Relaxed structures from a DFT study of interstitial H at the quadruple Shockley stacking fault (4,4) on (0001) in SiC (P63mc); 4H polytype

They can include metastable forms, forms that only their symmetry keeps from distorting, and reference structures, such as a clean host or a free molecule. Many lattices were held, and may come from another functional. Learned potentials proposed many of the starting structures, and made any amorphous part.

A periodic cell with the fault and a point defect at one site (144 C, 1 H and 144 Si atoms, charge +1), relaxed in r2SCAN:
289
Lattice="9.2277 -5.3276 0 0 10.6552 0 0 0 30.1986" pbc="T T T"
Si 4.614 -2.664 0.009
Si 7.69 -2.664 0.009
Si 0.001 -0.001 0.009
Si 3.076 -0.001 0.009
Si 6.152 -0.001 0.01
Si 1.539 2.663 0.009
Si 4.614 2.663 0.009
Si 7.69 2.663 0.01
Si 0.001 5.327 0.01
Si 3.077 5.327 0.009
Si 6.152 5.327 0.009
Si 1.538 7.991 0.009
C 4.614 -2.664 1.9
C 7.69 -2.664 1.9
C 0 0 1.9
C 3.076 -0.001 1.9
C 6.152 -0.001 1.9
C 1.538 2.664 1.9
C 4.614 2.663 1.9
C 7.69 2.663 1.9
C 0 5.327 1.9
C 3.076 5.327 1.9
C 6.152 5.327 1.9
C 1.538 7.991 1.9
Si 6.152 -3.552 2.524
Si 1.538 -0.889 2.524
Si 4.614 -0.889 2.524
Si 7.69 -0.888 2.524
Si 0 1.776 2.524
Si 3.076 1.775 2.524
Si 6.152 1.775 2.524
Si 1.538 4.439 2.523
Si 4.614 4.439 2.523
Si 7.69 4.439 2.524
Si 0 7.103 2.524
Si 3.076 7.103 2.523
C 6.152 -3.552 4.41
C 1.538 -0.889 4.411
C 4.614 -0.889 4.411
C 7.69 -0.889 4.411
C 0 1.775 4.41
C 3.076 1.775 4.41
C 6.152 1.775 4.411
C 1.538 4.439 4.41
C 4.614 4.439 4.41
C 7.69 4.439 4.41
C 0 7.103 4.411
C 3.076 7.102 4.41
Si 7.69 -4.44 5.039
Si 6.152 -1.777 5.039
Si 1.538 0.887 5.039
Si 4.614 0.887 5.039
Si 7.69 0.887 5.039
Si 0 3.551 5.039
Si 3.076 3.551 5.039
Si 6.152 3.551 5.039
Si 1.538 6.215 5.039
Si 4.614 6.214 5.039
Si 0 8.879 5.039
Si 3.076 8.878 5.039
C 7.69 -4.441 6.934
C 3.076 -1.777 6.934
C 6.152 -1.777 6.934
C 1.538 0.887 6.934
C 4.614 0.887 6.934
C 7.69 0.887 6.934
C 0 3.551 6.934
C 3.076 3.551 6.934
C 6.152 3.551 6.934
C 1.538 6.215 6.934
C 4.614 6.215 6.933
C 0 8.878 6.934
Si 6.152 -3.553 7.553
Si 4.614 -0.889 7.553
Si 7.69 -0.889 7.553
Si 0 1.775 7.553
Si 3.076 1.775 7.553
Si 6.152 1.775 7.554
Si 1.538 4.439 7.553
Si 4.613 4.439 7.553
Si 7.69 4.439 7.553
Si 0 7.103 7.553
Si 3.076 7.102 7.553
Si 1.538 9.766 7.553
C 4.614 -0.889 9.445
C 7.689 -0.888 9.445
C 0 1.775 9.444
C 3.076 1.775 9.445
C 6.151 1.775 9.446
C 9.227 1.776 9.445
C 1.537 4.439 9.445
C 4.612 4.438 9.444
C 7.688 4.439 9.444
C 3.075 7.102 9.445
C 6.151 7.103 9.444
C 1.538 9.766 9.445
Si 7.688 -2.664 10.062
Si 3.076 -0.001 10.064
Si 6.151 -0.001 10.065
Si 9.227 0 10.063
Si 1.538 2.663 10.064
Si 4.613 2.663 10.066
Si 7.689 2.663 10.065
Si 3.075 5.326 10.066
Si 6.149 5.326 10.062
Si 1.537 7.99 10.065
Si 4.613 7.99 10.065
Si -0.001 10.654 10.062
C 7.688 -2.664 11.956
C 3.076 -0.002 11.959
C 6.151 -0.001 11.96
C 9.227 0.002 11.957
C 1.537 2.664 11.96
C 4.612 2.663 11.961
C 7.688 2.664 11.959
C 3.074 5.326 11.961
C 6.147 5.325 11.955
C 9.226 5.326 11.956
C 1.537 7.991 11.96
C 4.612 7.99 11.96
Si 6.149 -1.777 12.577
Si 9.225 -1.771 12.568
Si 1.538 0.885 12.57
Si 4.613 0.887 12.578
Si 7.688 0.888 12.577
Si 3.075 3.551 12.581
Si 6.15 3.551 12.578
Si 9.226 3.55 12.577
Si 1.537 6.216 12.578
Si 4.612 6.214 12.578
Si 7.683 6.212 12.562
Si 3.075 8.878 12.578
C 6.149 -1.777 14.472
C 9.221 -1.773 14.465
C 1.531 0.885 14.471
C 4.612 0.886 14.474
C 7.688 0.889 14.472
C 3.073 3.549 14.48
C 9.227 3.55 14.473
C 6.15 3.551 14.474
C 1.536 6.215 14.474
C 4.613 6.214 14.474
C 7.674 6.207 14.458
C 3.075 8.878 14.473
Si 9.199 -3.558 15.017
Si 4.612 -0.89 15.1
Si 7.681 -0.883 15.093
Si 3.078 1.77 15.094
Si 6.151 1.777 15.1
Si 9.226 1.774 15.1
Si 1.535 4.443 15.096
Si 4.613 4.439 15.101
Si 7.689 4.434 15.095
Si 3.076 7.101 15.099
Si 6.148 7.104 15.095
Si 1.537 9.76 15.092
H 1.041 2.242 16.831
C 6.182 -3.55 16.996
C 4.614 -0.89 16.998
C 7.667 -0.867 16.994
C 0.022 1.815 16.954
C 3.069 1.763 17.006
C 6.152 1.786 16.997
C 1.529 4.437 17.003
C 4.615 4.438 16.998
C 7.706 4.45 16.996
C 0.002 7.1 16.998
C 3.089 7.095 16.997
C 1.543 9.734 16.995
Si 6.147 -1.773 17.631
Si 4.629 0.885 17.631
Si 7.684 0.905 17.63
Si 3.083 3.556 17.639
Si 6.153 3.557 17.629
Si 1.545 6.221 17.63
Si 4.626 6.21 17.629
Si 7.684 6.198 17.648
Si -0.001 8.864 17.633
Si 3.094 8.859 17.631
Si 9.181 -1.679 17.664
Si 1.623 0.774 17.691
C 7.707 -4.435 19.511
C 6.154 -1.776 19.513
C 9.225 -1.772 19.52
C 1.542 0.878 19.53
C 4.618 0.887 19.514
C 7.692 0.889 19.513
C 3.079 3.551 19.514
C 6.157 3.553 19.511
C 1.543 6.215 19.513
C 4.622 6.215 19.511
C 0.003 8.876 19.514
C 3.081 8.875 19.514
Si 4.619 -2.667 20.15
Si 6.156 0 20.149
Si 1.544 2.669 20.148
Si 4.619 2.663 20.148
Si 3.081 5.329 20.148
Si 6.155 5.326 20.147
Si 7.687 -2.66 20.154
Si 3.094 -0.011 20.16
Si 7.691 2.663 20.15
Si 0.003 5.339 20.155
Si 1.543 7.989 20.15
Si 0.002 10.643 20.159
C 4.618 -2.665 22.029
C 7.693 -2.665 22.029
C 0.003 -0.003 22.032
C 3.08 -0.002 22.033
C 6.155 -0.002 22.029
C 1.54 2.662 22.024
C 4.618 2.663 22.027
C 7.692 2.663 22.029
C 0.003 5.328 22.031
C 3.08 5.327 22.027
C 6.158 5.328 22.026
C 1.541 7.99 22.029
Si 6.155 -3.553 22.662
Si 4.619 -0.891 22.664
Si 7.692 -0.888 22.663
Si 0.003 1.774 22.662
Si 3.08 1.776 22.661
Si 6.155 1.774 22.662
Si 1.542 4.44 22.661
Si 4.618 4.439 22.659
Si 7.692 4.437 22.664
Si 0.003 7.104 22.664
Si 3.08 7.102 22.662
Si 1.542 9.764 22.664
C 6.155 -3.553 24.541
C 1.54 -0.89 24.542
C 4.617 -0.89 24.543
C 7.692 -0.89 24.541
C 0.003 1.775 24.54
C 3.078 1.775 24.54
C 6.154 1.774 24.541
C 1.541 4.438 24.54
C 4.617 4.439 24.539
C 7.692 4.438 24.542
C 0.002 7.102 24.542
C 3.078 7.102 24.541
Si 7.693 -4.441 25.177
Si 3.078 -1.778 25.178
Si 6.155 -1.778 25.178
Si 1.541 0.886 25.177
Si 4.616 0.886 25.177
Si 7.692 0.886 25.178
Si 0.003 3.55 25.177
Si 3.079 3.551 25.176
Si 6.154 3.55 25.177
Si 1.54 6.214 25.176
Si 4.617 6.214 25.177
Si 0.002 8.878 25.179
C 7.692 -4.441 27.064
C 3.078 -1.777 27.065
C 6.154 -1.777 27.065
C 1.54 0.887 27.064
C 4.615 0.887 27.064
C 7.691 0.887 27.065
C 0.002 3.551 27.064
C 3.078 3.551 27.063
C 6.153 3.551 27.064
C 1.539 6.214 27.064
C 4.616 6.214 27.064
C 0.002 8.878 27.065
Si 6.154 -3.553 27.692
Si 1.54 -0.889 27.692
Si 4.615 -0.889 27.692
Si 7.691 -0.889 27.692
Si 0.002 1.775 27.692
Si 3.078 1.775 27.692
Si 6.153 1.775 27.692
Si 1.54 4.439 27.692
Si 4.616 4.439 27.692
Si 7.691 4.438 27.692
Si 0.001 7.102 27.692
Si 3.078 7.102 27.692
C 6.153 -3.552 29.575
C 1.539 -0.889 29.575
C 4.614 -0.888 29.575
C 7.69 -0.888 29.575
C 0.001 1.775 29.575
C 3.077 1.775 29.574
C 6.152 1.775 29.575
C 1.539 4.439 29.574
C 4.615 4.439 29.574
C 7.69 4.439 29.575
C 0 7.103 29.575
C 3.077 7.103 29.575

A periodic cell with the fault and a point defect at one site (144 C, 1 H and 144 Si atoms, charge +1), relaxed in r2SCAN:
289
Lattice="9.2277 -5.3276 0 0 10.6552 0 0 0 30.1986" pbc="T T T"
Si 4.614 -2.665 0.009
Si 7.69 -2.665 0.009
Si 0 -0.001 0.009
Si 3.076 -0.001 0.009
Si 6.152 -0.001 0.009
Si 1.538 2.663 0.009
Si 4.614 2.663 0.009
Si 7.69 2.663 0.009
Si 0 5.327 0.009
Si 3.076 5.327 0.009
Si 6.152 5.327 0.009
Si 1.538 7.99 0.009
C 7.69 -2.665 1.9
C 3.076 -0.001 1.9
C 6.152 -0.001 1.9
C 1.538 2.663 1.9
C 4.614 2.662 1.9
C 7.69 2.662 1.9
C 0 5.326 1.9
C 3.076 5.326 1.9
C 6.152 5.326 1.9
C 1.538 7.99 1.9
C 4.614 7.99 1.9
C 0 10.654 1.9
Si 4.614 -0.889 2.523
Si 7.69 -0.889 2.524
Si 0 1.775 2.523
Si 3.076 1.775 2.523
Si 6.152 1.775 2.524
Si 1.538 4.438 2.524
Si 4.614 4.438 2.524
Si 7.69 4.438 2.523
Si 0 7.102 2.523
Si 3.076 7.102 2.524
Si 6.152 7.102 2.523
Si 1.538 9.766 2.524
C 4.614 -0.889 4.41
C 7.69 -0.89 4.41
C 0.001 1.774 4.41
C 3.076 1.774 4.41
C 6.152 1.774 4.41
C 1.538 4.438 4.41
C 4.614 4.438 4.41
C 7.69 4.438 4.41
C 0 7.102 4.41
C 3.076 7.102 4.41
C 6.152 7.102 4.41
C 1.538 9.766 4.41
Si 6.152 -1.778 5.039
Si 1.539 0.887 5.039
Si 4.614 0.886 5.039
Si 7.69 0.886 5.039
Si 0.001 3.55 5.039
Si 3.077 3.55 5.039
Si 6.152 3.55 5.039
Si 1.538 6.214 5.039
Si 4.615 6.214 5.039
Si 7.69 6.214 5.039
Si 0 8.878 5.039
Si 3.076 8.878 5.039
C 7.691 -4.441 6.933
C 3.077 -1.777 6.934
C 6.153 -1.778 6.934
C 1.539 0.887 6.934
C 4.615 0.886 6.933
C 7.69 0.886 6.934
C 0.001 3.55 6.934
C 3.077 3.551 6.934
C 6.153 3.55 6.934
C 1.539 6.214 6.933
C 4.615 6.214 6.934
C 0.001 8.878 6.934
Si 4.615 -0.889 7.553
Si 7.691 -0.89 7.554
Si 0.001 1.774 7.553
Si 3.077 1.775 7.553
Si 6.153 1.774 7.553
Si 1.539 4.438 7.553
Si 4.615 4.438 7.554
Si 7.691 4.438 7.553
Si 0.001 7.102 7.553
Si 3.077 7.102 7.553
Si 6.153 7.101 7.553
Si 1.539 9.766 7.553
C 6.155 -3.554 9.444
C 1.54 -0.89 9.444
C 4.616 -0.89 9.444
C 7.691 -0.89 9.446
C 0.002 1.774 9.445
C 3.078 1.775 9.445
C 6.153 1.774 9.445
C 1.539 4.438 9.445
C 4.616 4.438 9.446
C 7.691 4.438 9.445
C 0.001 7.101 9.445
C 3.078 7.101 9.444
Si 4.617 -2.667 10.062
Si 7.692 -2.666 10.066
Si 0.002 -0.002 10.064
Si 3.078 -0.001 10.062
Si 6.153 -0.002 10.065
Si 1.54 2.663 10.064
Si 4.616 2.662 10.065
Si 7.69 2.661 10.063
Si 0.001 5.325 10.065
Si 3.078 5.326 10.065
Si 6.154 5.326 10.066
Si 1.539 7.989 10.062
C 4.619 -2.668 11.955
C 7.692 -2.666 11.962
C 0.002 -0.002 11.96
C 3.079 -0.002 11.957
C 6.154 -0.003 11.959
C 1.54 2.663 11.959
C 4.616 2.662 11.96
C 7.69 2.66 11.958
C 0.002 5.326 11.96
C 3.079 5.326 11.96
C 6.155 5.325 11.962
C 1.541 7.988 11.956
Si 7.693 -4.442 12.581
Si 3.084 -1.781 12.562
Si 6.155 -1.778 12.578
Si 1.542 0.889 12.57
Si 4.617 0.886 12.577
Si 7.691 0.885 12.578
Si 6.153 3.549 12.579
Si 0.002 3.55 12.579
Si 3.079 3.551 12.578
Si 1.541 6.212 12.577
Si 4.617 6.213 12.579
Si -0.001 8.874 12.568
C 7.695 -4.443 14.48
C 3.093 -1.786 14.458
C 6.154 -1.779 14.474
C 1.546 0.884 14.471
C 4.618 0.886 14.473
C 7.691 0.884 14.472
C 6.155 3.549 14.475
C 0.004 3.55 14.475
C 3.079 3.551 14.473
C 1.541 6.213 14.473
C 4.617 6.214 14.474
C 0.003 8.871 14.467
Si 1.56 9.748 15.017
Si 6.154 -3.553 15.102
Si 4.62 -0.888 15.095
Si 7.69 -0.891 15.1
Si 0.005 1.779 15.095
Si 3.085 1.778 15.093
Si 6.155 1.774 15.101
Si 1.542 4.438 15.101
Si 4.617 4.44 15.1
Si 7.69 4.434 15.096
Si 0.001 7.093 15.093
Si 3.079 7.098 15.095
H 0.585 -0.258 16.833
C 6.153 -3.552 16.998
C 4.595 -0.882 16.996
C 7.68 -0.895 16.997
C 9.222 1.743 16.994
C 0.015 1.774 17.006
C 3.103 1.795 16.995
C 6.154 1.777 16.998
C 1.539 4.439 16.998
C 7.698 4.43 17.004
C 4.615 4.453 16.997
C 3.061 7.124 16.997
C 1.497 9.774 16.956
Si 3.094 -1.779 17.649
Si 6.146 -1.78 17.629
Si 9.223 -1.765 17.631
Si 4.627 0.893 17.633
Si 7.677 0.872 17.63
Si 3.084 3.574 17.631
Si 6.143 3.553 17.63
Si 1.538 6.206 17.632
Si 4.614 6.225 17.629
Si 7.684 6.218 17.639
Si 1.594 1.008 17.685
Si 9.165 3.457 17.669
C 7.689 -4.438 19.515
C 3.063 -1.766 19.511
C 6.147 -1.775 19.511
C 9.226 -1.774 19.513
C 1.544 0.893 19.528
C 4.615 0.89 19.514
C 7.687 0.887 19.513
C 9.226 3.545 19.522
C 3.076 3.556 19.514
C 6.15 3.554 19.513
C 1.537 6.215 19.513
C 4.611 6.22 19.511
Si 4.614 -2.663 20.147
Si 7.687 -2.661 20.148
Si 6.151 -0.001 20.15
Si 9.225 0.001 20.149
Si 4.613 2.667 20.149
Si 3.076 5.331 20.149
Si 6.148 5.329 20.148
Si 9.221 5.33 20.147
Si 3.085 0.006 20.158
Si 1.538 2.681 20.159
Si 7.677 2.658 20.156
Si 1.536 7.984 20.155
C 4.61 -2.661 22.026
C 7.688 -2.663 22.027
C 0 0 22.024
C 3.076 0.001 22.032
C 6.151 0 22.029
C 9.227 0.001 22.029
C 1.537 2.666 22.032
C 4.613 2.665 22.029
C 7.687 2.664 22.031
C 3.075 5.329 22.029
C 6.15 5.329 22.027
C 1.537 7.992 22.03
Si 6.15 -3.551 22.659
Si 9.225 -3.551 22.661
Si 1.537 -0.888 22.662
Si 4.614 -0.887 22.663
Si 7.689 -0.887 22.662
Si 3.076 1.778 22.664
Si 6.149 1.776 22.663
Si 9.226 1.775 22.663
Si 1.537 4.443 22.664
Si 4.613 4.441 22.661
Si 7.688 4.441 22.66
Si 3.075 7.104 22.662
C 6.15 -3.551 24.539
C 1.537 -0.888 24.54
C 4.613 -0.888 24.542
C 7.689 -0.888 24.541
C -0.001 1.776 24.54
C 3.075 1.776 24.542
C 6.151 1.776 24.542
C 1.537 4.44 24.542
C 4.613 4.44 24.541
C 7.689 4.44 24.539
C -0.001 7.104 24.541
C 3.075 7.104 24.541
Si 7.689 -4.439 25.176
Si 3.075 -1.776 25.177
Si 6.151 -1.776 25.177
Si 1.537 0.888 25.177
Si 4.613 0.888 25.178
Si 7.689 0.888 25.178
Si -0.001 3.552 25.177
Si 3.076 3.552 25.178
Si 6.151 3.552 25.177
Si 1.537 6.216 25.178
Si 4.613 6.216 25.177
Si -0.001 8.88 25.177
C 7.689 -4.44 27.063
C 3.076 -1.776 27.064
C 6.152 -1.776 27.064
C 1.538 0.888 27.064
C 4.614 0.888 27.065
C 7.69 0.887 27.064
C 0 3.551 27.064
C 3.076 3.552 27.065
C 6.152 3.552 27.064
C 1.538 6.215 27.065
C 4.614 6.215 27.064
C 0 8.879 27.064
Si 6.152 -3.552 27.692
Si 1.538 -0.888 27.692
Si 4.614 -0.888 27.692
Si 7.69 -0.888 27.692
Si 0 1.775 27.692
Si 3.076 1.776 27.692
Si 6.152 1.776 27.692
Si 1.538 4.439 27.692
Si 4.614 4.44 27.692
Si 7.689 4.439 27.692
Si 0 7.103 27.692
Si 3.076 7.103 27.692
C 6.152 -3.553 29.575
C 1.538 -0.889 29.575
C 4.614 -0.889 29.575
C 7.69 -0.889 29.575
C 0 1.775 29.575
C 3.076 1.775 29.575
C 6.152 1.775 29.575
C 1.538 4.439 29.575
C 4.614 4.439 29.575
C 7.69 4.439 29.574
C 0 7.103 29.575
C 3.076 7.103 29.575

A periodic cell with the fault and a point defect at one site (144 C, 1 H and 144 Si atoms, charge +1), relaxed in r2SCAN:
289
Lattice="9.2277 -5.3276 0 0 10.6552 0 0 0 30.1986" pbc="T T T"
Si 4.614 -2.665 0.009
Si 7.69 -2.665 0.009
Si 0.001 -0.001 0.009
Si 3.076 -0.001 0.009
Si 6.152 -0.001 0.009
Si 1.539 2.663 0.009
Si 4.614 2.663 0.009
Si 7.69 2.663 0.009
Si 0.001 5.326 0.009
Si 3.077 5.326 0.009
Si 6.152 5.327 0.009
Si 1.538 7.99 0.009
C 4.614 -2.665 1.9
C 7.69 -2.665 1.9
C 0 -0.001 1.9
C 3.076 -0.001 1.9
C 6.152 -0.001 1.9
C 1.538 2.663 1.9
C 4.614 2.663 1.9
C 7.69 2.663 1.9
C 0 5.327 1.9
C 3.076 5.327 1.901
C 6.152 5.327 1.9
C 1.538 7.99 1.9
Si 6.152 -3.553 2.524
Si 1.538 -0.889 2.524
Si 4.614 -0.889 2.524
Si 7.69 -0.889 2.524
Si 0 1.775 2.524
Si 3.076 1.775 2.524
Si 6.152 1.775 2.524
Si 1.538 4.439 2.524
Si 4.614 4.439 2.524
Si 7.69 4.439 2.524
Si 0 7.103 2.524
Si 3.076 7.103 2.524
C 6.152 -3.552 4.412
C 1.538 -0.889 4.412
C 4.614 -0.889 4.412
C 7.69 -0.889 4.412
C 0 1.775 4.412
C 3.076 1.775 4.412
C 6.152 1.775 4.412
C 1.538 4.439 4.412
C 4.614 4.439 4.412
C 7.69 4.439 4.412
C 0 7.103 4.412
C 3.076 7.103 4.412
Si 7.69 -4.44 5.041
Si 3.076 -1.777 5.041
Si 6.152 -1.776 5.041
Si 1.538 0.887 5.041
Si 4.614 0.887 5.041
Si 7.69 0.887 5.041
Si 0 3.551 5.041
Si 3.076 3.551 5.041
Si 6.152 3.551 5.041
Si 1.538 6.215 5.041
Si 4.614 6.215 5.041
Si 0 8.879 5.041
C 7.69 -4.44 6.936
C 3.076 -1.776 6.937
C 6.151 -1.776 6.937
C 9.227 -1.776 6.937
C 1.538 0.888 6.937
C 4.613 0.888 6.937
C 7.689 0.888 6.937
C 3.075 3.551 6.937
C 6.152 3.551 6.937
C 1.538 6.215 6.936
C 4.614 6.215 6.936
C 0 8.879 6.936
Si 6.151 -3.552 7.556
Si 1.538 -0.888 7.556
Si 4.613 -0.888 7.557
Si 7.688 -0.888 7.557
Si 0 1.776 7.557
Si 3.076 1.775 7.557
Si 6.151 1.776 7.557
Si 1.537 4.439 7.556
Si 4.613 4.439 7.556
Si 7.69 4.44 7.556
Si 0 7.103 7.556
Si 3.076 7.103 7.556
C 6.151 -3.552 9.448
C 1.538 -0.888 9.449
C 4.613 -0.888 9.45
C 0 1.776 9.449
C 3.075 1.776 9.45
C 6.151 1.776 9.45
C 1.537 4.439 9.449
C 4.613 4.439 9.449
C 7.69 4.44 9.449
C 0 7.103 9.448
C 3.075 7.102 9.449
C 7.687 -0.887 9.451
Si 4.613 -2.664 10.068
Si 7.688 -2.664 10.069
Si 0 0 10.069
Si 3.075 0 10.07
Si 6.149 0.001 10.072
Si 9.226 0 10.069
Si 1.537 2.664 10.069
Si 4.613 2.663 10.07
Si 7.69 2.664 10.068
Si 3.075 5.327 10.069
Si 6.152 5.327 10.068
Si 1.537 7.991 10.068
C 4.613 -2.664 11.961
C 7.688 -2.663 11.962
C 0 0.001 11.966
C 3.075 0.001 11.968
C 6.146 0.003 11.971
C 9.226 0 11.962
C 1.537 2.664 11.966
C 4.613 2.664 11.968
C 7.689 2.663 11.961
C 3.075 5.327 11.966
C 6.151 5.327 11.961
C 1.538 7.992 11.961
Si 7.688 -4.439 12.58
Si 6.15 -1.776 12.582
Si 9.225 -1.775 12.581
Si 1.537 0.888 12.582
Si 4.608 0.891 12.589
Si 7.689 0.889 12.583
Si 3.075 3.552 12.581
Si 6.154 3.552 12.58
Si 1.536 6.217 12.58
Si 4.614 6.217 12.579
Si -0.001 8.878 12.58
Si 3.076 8.877 12.581
C 6.151 -1.774 14.474
C 9.226 -1.775 14.475
C 1.536 0.888 14.49
C 4.601 0.895 14.505
C 7.688 0.887 14.475
C 3.074 3.555 14.489
C 6.154 3.551 14.474
C 9.226 3.55 14.472
C 1.537 6.218 14.473
C 4.614 6.217 14.472
C 7.688 6.215 14.473
C 3.077 8.877 14.474
Si 6.152 -3.55 15.1
Si 9.217 -3.55 15.096
Si 4.614 -0.896 15.105
Si 7.688 -0.888 15.103
Si 3.058 1.788 15.079
Si 6.158 1.779 15.105
Si 9.226 1.775 15.1
Si 1.53 4.448 15.094
Si 4.625 4.447 15.092
Si 7.692 4.439 15.101
Si 3.076 7.101 15.101
Si 1.537 9.754 15.094
C 6.159 -3.552 16.996
C 9.222 -3.555 16.992
C 4.623 -0.906 16.998
C 7.697 -0.893 16.998
C 3.099 1.753 17.045
C 6.169 1.774 16.998
C 1.535 4.446 16.991
C 7.694 4.436 16.997
C 4.642 4.456 16.987
C 0.002 7.097 16.995
C 3.081 7.099 16.997
C 1.536 9.732 16.988
Si 6.165 -1.786 17.63
Si 1.444 0.803 17.617
Si 4.686 0.842 17.63
Si 7.703 0.879 17.63
Si 0.001 3.549 17.632
Si 6.166 3.548 17.632
Si 9.218 3.532 17.629
Si 3.099 3.685 17.616
Si 1.538 6.228 17.629
Si 4.626 6.233 17.629
Si 7.68 6.208 17.629
Si 3.084 8.867 17.632
H 2.854 1.942 18.116
C 6.155 -1.778 19.512
C 1.536 0.881 19.497
C 4.619 0.884 19.507
C 7.693 0.885 19.512
C 0 3.551 19.51
C 3.08 3.555 19.496
C 6.157 3.551 19.511
C 1.539 6.214 19.51
C 4.617 6.215 19.511
C 7.691 6.214 19.511
C 0.002 8.876 19.511
C 3.078 8.874 19.511
Si 4.618 -2.665 20.148
Si 7.69 -2.667 20.147
Si 3.08 -0.012 20.144
Si 1.528 2.668 20.145
Si 4.626 2.665 20.144
Si 7.693 2.66 20.147
Si 0.001 5.328 20.147
Si 3.078 5.337 20.15
Si 6.154 5.327 20.147
Si 9.221 5.32 20.149
Si 1.539 7.989 20.147
Si 6.16 -0.005 20.15
C 4.616 -2.665 22.027
C 7.692 -2.665 22.026
C 0.002 -0.002 22.026
C 3.077 -0.001 22.022
C 6.153 -0.002 22.027
C 1.541 2.662 22.021
C 4.615 2.663 22.021
C 7.691 2.662 22.026
C 0.002 5.326 22.026
C 3.078 5.326 22.026
C 6.153 5.326 22.026
C 1.539 7.99 22.026
Si 6.153 -3.553 22.66
Si 4.616 -0.89 22.659
Si 7.692 -0.89 22.66
Si 0.001 1.774 22.658
Si 3.078 1.774 22.656
Si 6.154 1.774 22.659
Si 1.539 4.439 22.658
Si 4.616 4.439 22.658
Si 7.691 4.438 22.659
Si 0.001 7.102 22.659
Si 3.078 7.103 22.659
Si 1.539 9.765 22.659
C 6.153 -3.553 24.539
C 1.539 -0.889 24.538
C 4.614 -0.889 24.538
C 7.691 -0.889 24.539
C 0.002 1.775 24.538
C 3.077 1.774 24.536
C 6.152 1.775 24.538
C 1.539 4.437 24.537
C 4.615 4.438 24.538
C 7.691 4.438 24.539
C 0.001 7.102 24.539
C 3.077 7.102 24.539
Si 7.691 -4.441 25.175
Si 3.077 -1.777 25.175
Si 6.153 -1.777 25.175
Si 1.54 0.886 25.174
Si 4.615 0.887 25.175
Si 7.691 0.887 25.175
Si 0.001 3.55 25.175
Si 3.077 3.55 25.174
Si 6.153 3.55 25.175
Si 1.539 6.214 25.175
Si 4.615 6.214 25.175
Si 0.001 8.878 25.175
C 7.691 -4.441 27.062
C 3.077 -1.777 27.063
C 6.153 -1.777 27.063
C 1.539 0.887 27.062
C 4.615 0.887 27.062
C 7.69 0.887 27.063
C 0.001 3.55 27.063
C 3.077 3.55 27.062
C 6.153 3.551 27.063
C 1.539 6.214 27.062
C 4.615 6.214 27.063
C 0.001 8.878 27.063
Si 6.153 -3.553 27.691
Si 1.539 -0.889 27.691
Si 4.615 -0.889 27.691
Si 7.691 -0.889 27.691
Si 0.001 1.775 27.691
Si 3.077 1.775 27.691
Si 6.152 1.775 27.691
Si 1.539 4.438 27.691
Si 4.615 4.438 27.691
Si 7.691 4.438 27.691
Si 0.001 7.102 27.691
Si 3.077 7.102 27.691
C 6.152 -3.553 29.574
C 1.539 -0.889 29.574
C 4.614 -0.889 29.574
C 7.69 -0.889 29.574
C 0.001 1.775 29.574
C 3.077 1.775 29.574
C 6.152 1.775 29.574
C 1.539 4.438 29.574
C 4.614 4.438 29.574
C 7.69 4.439 29.574
C 0.001 7.102 29.574
C 3.077 7.102 29.574
